Relaxed crystal structures

Ho2ScSiSe2 (Immm), relaxed in r2SCAN:
{"group": "Immm", "cell": {"a": 4.032, "b": 5.629, "c": 12.089}, "sites": [["Ho", "4i", 0, 0, 0.3412], ["Sc", "2a", 0, 0, 0], ["Si", "2d", 0.5, 0, 0.5], ["Se", "4j", 0.5, 0, 0.1632]]}

Na4MgSi2Se6 (C2), relaxed in r2SCANh:
{"group": "C2", "cell": {"a": 7.644, "b": 11.839, "c": 7.045, "beta": 106.72}, "sites": [["Na", "2a", 0, 0, 0], ["Na", "2a", 0, 0.3124, 0], ["Na", "2a", 0, 0.637, 0], ["Na", "2b", 0, 0.4663, 0.5], ["Mg", "2b", 0, 0.8258, 0.5], ["Si", "4c", 0.1583, 0.1506, 0.5543], ["Se", "4c", 0.2295, 0.9857, 0.7301], ["Se", "4c", 0.2315, 0.8038, 0.2558], ["Se", "4c", 0.2356, 0.6598, 0.7149]]}

Mg2SiSe4 (I-4), relaxed in r2SCAN:
{"group": "I-4", "cell": {"a": 5.619, "c": 11.353}, "sites": [["Si", "2a", 0, 0, 0], ["Mg", "2b", 0, 0, 0.5], ["Mg", "2c", 0, 0.5, 0.25], ["Se", "8g", 0.2439, 0.2072, 0.1246]]}
